Relaxed structures: R-3 CaSnO3(01-12) on P63mc ZnO(10-10)

2 cells of CaSnO3(01-12) on 4 of ZnO(10-10), with [01-1-1] along [1-21-3]; the film is strained by +4.4% and −2.4% in the plane and −0.6% along its normal. The learned potential PET-MAD placed the film on the substrate, for up to three pairs of terminations. DFT then relaxed up to 6 Å on each side of the interface, with the rest of the substrate held and the rest of the film rigid, and the same atoms of each slab alone.

The interface (20 Ca, 124 O, 20 Sn and 64 Zn atoms), relaxed in r2SCAN+rVV10:
228
Lattice="3.232 5.2019 0 -9.6961 5.2019 0 0 0 53.76" pbc="T T F"
O -4.851 3.217 6.529
O -1.619 3.217 6.529
O 1.613 3.217 6.529
O -4.851 8.418 6.529
Zn -8.087 5.027 6.853
Zn -4.855 5.027 6.853
Zn -1.623 5.027 6.853
Zn 1.609 5.027 6.853
Zn -3.235 2.608 7.331
Zn -0.003 2.608 7.331
Zn -6.467 7.81 7.331
Zn -3.235 7.809 7.331
O -0.007 0.644 7.457
O -6.471 5.846 7.457
O -3.239 5.846 7.457
O -0.007 5.846 7.457
O -3.233 3.235 9.287
O -0.001 3.235 9.287
O -6.465 8.436 9.287
O -3.233 8.436 9.287
Zn -6.466 5.194 9.36
Zn -3.233 5.194 9.36
Zn -0.001 5.194 9.36
Zn -6.466 10.396 9.36
Zn -4.849 2.624 10.204
Zn -1.617 2.625 10.204
Zn 1.615 2.624 10.204
O -8.081 5.846 10.236
O -4.849 5.846 10.236
O -1.617 5.846 10.236
O 1.615 5.846 10.236
Zn -4.849 7.826 10.204
O -4.848 3.228 12.09
O -1.616 3.228 12.09
O 1.616 3.228 12.09
Zn -8.08 5.204 12.09
Zn -4.848 5.204 12.09
Zn -1.616 5.204 12.09
Zn 1.616 5.204 12.09
O -4.848 8.43 12.09
O 0 0.627 13.023
Zn -3.232 2.603 13.023
Zn 0 2.603 13.023
O -6.464 5.829 13.023
O -3.232 5.829 13.023
O 0 5.829 13.023
Zn -6.464 7.805 13.023
Zn -3.232 7.805 13.023
Zn 0 0.002 14.889
O -3.232 3.228 14.889
O 0 3.228 14.889
Zn -6.464 5.204 14.889
Zn -3.232 5.204 14.889
Zn 0 5.204 14.889
O -6.464 8.43 14.889
O -3.232 8.43 14.889
Zn -4.848 2.603 15.822
Zn -1.616 2.603 15.822
Zn 1.616 2.603 15.822
O -8.08 5.829 15.822
O -4.848 5.829 15.822
O -1.616 5.829 15.822
O 1.616 5.829 15.822
Zn -4.848 7.805 15.822
O -4.848 3.228 17.688
O -1.616 3.228 17.688
O 1.616 3.228 17.688
Zn -8.08 5.204 17.688
Zn -4.848 5.204 17.688
Zn -1.616 5.204 17.688
Zn 1.616 5.204 17.688
O -4.848 8.43 17.688
O 0 0.627 18.621
Zn -3.232 2.603 18.621
Zn 0 2.603 18.621
O -6.464 5.829 18.621
O -3.232 5.829 18.621
O 0 5.829 18.621
Zn -6.464 7.805 18.621
Zn -3.232 7.805 18.621
Zn 0 0.002 20.487
O -3.232 3.228 20.487
O 0 3.228 20.487
Zn -6.464 5.204 20.487
Zn -3.232 5.204 20.487
Zn 0 5.204 20.487
O -6.464 8.43 20.487
O -3.232 8.43 20.487
Zn -4.848 2.603 21.421
Zn -1.616 2.603 21.421
Zn 1.616 2.603 21.421
O -8.08 5.829 21.421
O -4.848 5.829 21.421
O -1.616 5.829 21.421
O 1.616 5.829 21.421
Zn -4.848 7.805 21.421
O -4.9 8.464 23.245
O -4.828 3.183 23.31
O 1.618 3.208 23.33
O -1.529 3.266 23.269
Zn -8.056 5.235 23.268
Zn -4.834 5.169 23.294
Zn -1.633 5.242 23.331
Zn 1.565 5.174 23.266
O -0.023 0.692 24.037
Zn -3.11 2.56 24.101
Zn -3.326 7.762 24.094
O -6.442 5.821 24.194
Zn -6.448 7.779 24.25
Zn 0.021 2.637 24.347
O -3.268 5.817 24.276
O 0.001 5.806 24.269
Zn -6.476 10.284 25.771
O -3.303 8.516 25.918
O -3.029 3.352 25.965
Zn -6.581 5.294 26.098
O -6.338 8.338 26.133
Zn -4.784 2.762 26.152
Zn -0.075 5.084 26.229
O -0.073 3.105 26.314
Zn -3.196 5.307 26.28
O -8.282 5.814 26.827
O -1.569 6.201 26.809
Zn -1.76 2.158 26.935
O 1.709 5.433 26.895
Zn -7.976 7.686 27.069
O -4.948 5.857 27.168
Zn -4.686 7.962 27.237
O -7.25 4.079 28.642
Ca -6.371 10.027 28.697
O -2.394 2.003 28.801
O -6.792 7.444 28.775
O -1.944 4.797 29.041
Ca -1.534 7.032 29.021
Sn -5.774 5.566 29.099
Sn -0.92 3.184 29.53
O 0.918 4.015 29.828
O -4.039 6.513 29.843
O 0.109 1.48 30.029
O -4.811 3.95 29.995
Sn -7.782 7.546 30.653
Sn -3.125 4.89 30.753
Ca -4.024 8.556 30.839
O -6.796 5.775 30.924
Ca 0.848 6.032 30.924
O -6.263 8.862 31.223
O -1.99 3.214 31.254
O -1.444 6.217 31.277
O 1.344 2.672 32.619
O -3.604 5.324 32.682
O 1.855 5.71 32.91
O -3.015 8.321 32.9
Ca -5.883 5.485 33.027
Ca -0.92 2.873 33.147
Sn -1.933 6.614 33.209
Sn -6.765 9.202 33.192
O -3.369 2.259 33.847
O -8.217 4.86 33.847
O -1.028 4.926 34.075
O -5.876 7.527 34.075
Sn 0.758 5.783 34.727
Sn -4.09 8.384 34.727
Ca -3.419 4.301 34.873
Ca -8.267 6.902 34.873
O 1.848 4.078 35.03
O -3 6.678 35.03
O -0.855 1.903 35.269
O -5.702 4.504 35.269
O 0.242 6.172 36.674
O -4.606 8.773 36.674
O -2.46 3.998 36.913
O -7.308 6.599 36.913
Ca -2.043 6.375 37.07
Ca -6.891 8.976 37.07
Sn -1.371 2.293 37.217
Sn -6.219 4.894 37.217
O 0.416 3.15 37.866
O -4.431 5.751 37.866
O -0.474 0.615 38.094
O -5.322 3.216 38.094
Sn -3.536 4.073 38.745
Sn -8.384 6.674 38.745
Ca 0.367 5.192 38.892
Ca -4.481 7.793 38.892
O -2.447 2.368 39.049
O -7.295 4.968 39.049
O -1.917 5.395 39.288
O -6.765 7.996 39.288
O 0.795 1.861 40.693
O -4.053 4.462 40.693
O 1.326 4.889 40.932
O -3.522 7.49 40.932
Ca -1.489 2.064 41.088
Ca -6.337 4.665 41.088
Sn -2.433 5.785 41.236
Sn -7.281 8.386 41.236
O -0.646 6.642 41.885
O -5.494 9.243 41.885
O -1.537 4.107 42.113
O -6.385 6.708 42.113
Sn 0.246 4.961 42.772
Sn -4.602 7.562 42.772
Ca -3.936 3.494 42.867
Ca -8.784 6.094 42.867
O 1.33 3.252 43.056
O -3.518 5.853 43.056
O -1.355 1.05 43.318
O -6.203 3.651 43.318
O -0.244 5.314 44.736
O -5.091 7.915 44.736
O -2.932 3.168 44.816
O -7.78 5.769 44.816
Ca -2.542 5.622 45.105
Ca -7.39 8.223 45.105
Sn -1.875 1.465 45.271
Sn -6.723 4.066 45.271
O -0.125 2.386 45.941
O -4.973 4.987 45.941
O 2.314 5.048 46.184
O -2.534 7.649 46.184
Sn -3.922 3.302 46.615
Sn -8.77 5.903 46.615
Ca -0.256 4.457 47.001
O 0.2 6.744 47.038
Ca -5.104 7.058 47.001
O -4.648 9.345 47.038
O -2.494 4.55 47.224
O -7.342 7.151 47.224

The strained slab of R-3 CaSnO3(01-12) alone (20 Ca, 60 O and 20 Sn atoms), relaxed in r2SCAN+rVV10:
100
Lattice="3.232 5.2019 0 -9.6961 5.2019 0 0 0 32" pbc="T T F"
O -2.413 1.815 6.76
O -7.261 4.416 6.76
O -1.872 4.819 6.948
O -6.72 7.42 6.948
Ca -1.421 7.104 6.995
Ca -6.269 9.705 6.995
Sn -0.99 3.059 7.375
Sn -5.838 5.66 7.375
O 0.85 3.916 7.797
O -3.998 6.516 7.797
O 0.064 1.376 8.039
O -4.784 3.977 8.039
Sn -3.038 4.902 8.707
Sn -7.886 7.503 8.707
Ca 0.866 5.939 8.881
Ca -3.982 8.54 8.881
O -1.971 3.204 9.166
O -6.819 5.805 9.166
O -1.434 6.255 9.251
O -6.282 8.856 9.251
O 1.294 2.715 10.655
O -3.554 5.316 10.655
O 1.843 5.712 10.925
O -3.005 8.313 10.925
Ca -0.975 2.869 11.12
Ca -5.823 5.47 11.12
Sn -1.924 6.605 11.213
Sn -6.772 9.206 11.213
O -3.371 2.257 11.867
O -8.219 4.858 11.867
O -1.03 4.924 12.095
O -5.878 7.525 12.095
Sn 0.756 5.782 12.746
Sn -4.092 8.383 12.746
Ca -3.421 4.3 12.893
Ca -8.269 6.901 12.893
O 1.846 4.076 13.049
O -3.002 6.677 13.049
O -0.857 1.902 13.288
O -5.705 4.503 13.288
O 0.24 6.17 14.693
O -4.608 8.771 14.693
O -2.462 3.997 14.932
O -7.31 6.598 14.932
Ca -2.045 6.373 15.089
Ca -6.893 8.974 15.089
Sn -1.373 2.291 15.236
Sn -6.221 4.892 15.236
O 0.414 3.148 15.885
O -4.434 5.749 15.885
O -0.476 0.614 16.113
O -5.324 3.214 16.113
Sn -3.538 4.072 16.765
Sn -8.386 6.673 16.765
Ca 0.365 5.191 16.911
Ca -4.484 7.792 16.911
O -2.449 2.366 17.068
O -7.297 4.967 17.068
O -1.919 5.394 17.307
O -6.767 7.995 17.307
O 0.793 1.859 18.712
O -4.055 4.46 18.712
O 1.323 4.888 18.951
O -3.525 7.488 18.951
Ca -1.491 2.062 19.108
Ca -6.339 4.663 19.108
Sn -2.436 5.783 19.255
Sn -7.284 8.384 19.255
O -0.648 6.64 19.904
O -5.496 9.241 19.904
O -1.539 4.105 20.132
O -6.387 6.706 20.132
Sn 0.244 4.959 20.791
Sn -4.604 7.56 20.791
Ca -3.938 3.492 20.886
Ca -8.787 6.093 20.886
O 1.328 3.25 21.076
O -3.52 5.851 21.076
O -1.357 1.048 21.337
O -6.205 3.649 21.337
O -2.934 3.166 22.835
O -0.246 5.312 22.755
O -7.782 5.767 22.835
O -5.094 7.913 22.755
Ca -2.544 5.62 23.124
Ca -7.392 8.221 23.124
Sn -1.877 1.463 23.29
Sn -6.725 4.064 23.29
O -0.127 2.384 23.96
O -4.975 4.985 23.96
O 2.312 5.046 24.203
O -2.536 7.647 24.203
Sn -3.924 3.301 24.634
Sn -8.772 5.902 24.634
Ca -0.258 4.455 25.02
Ca -5.106 7.056 25.02
O 0.198 6.742 25.057
O -4.65 9.343 25.057
O -2.496 4.548 25.243
O -7.344 7.149 25.243
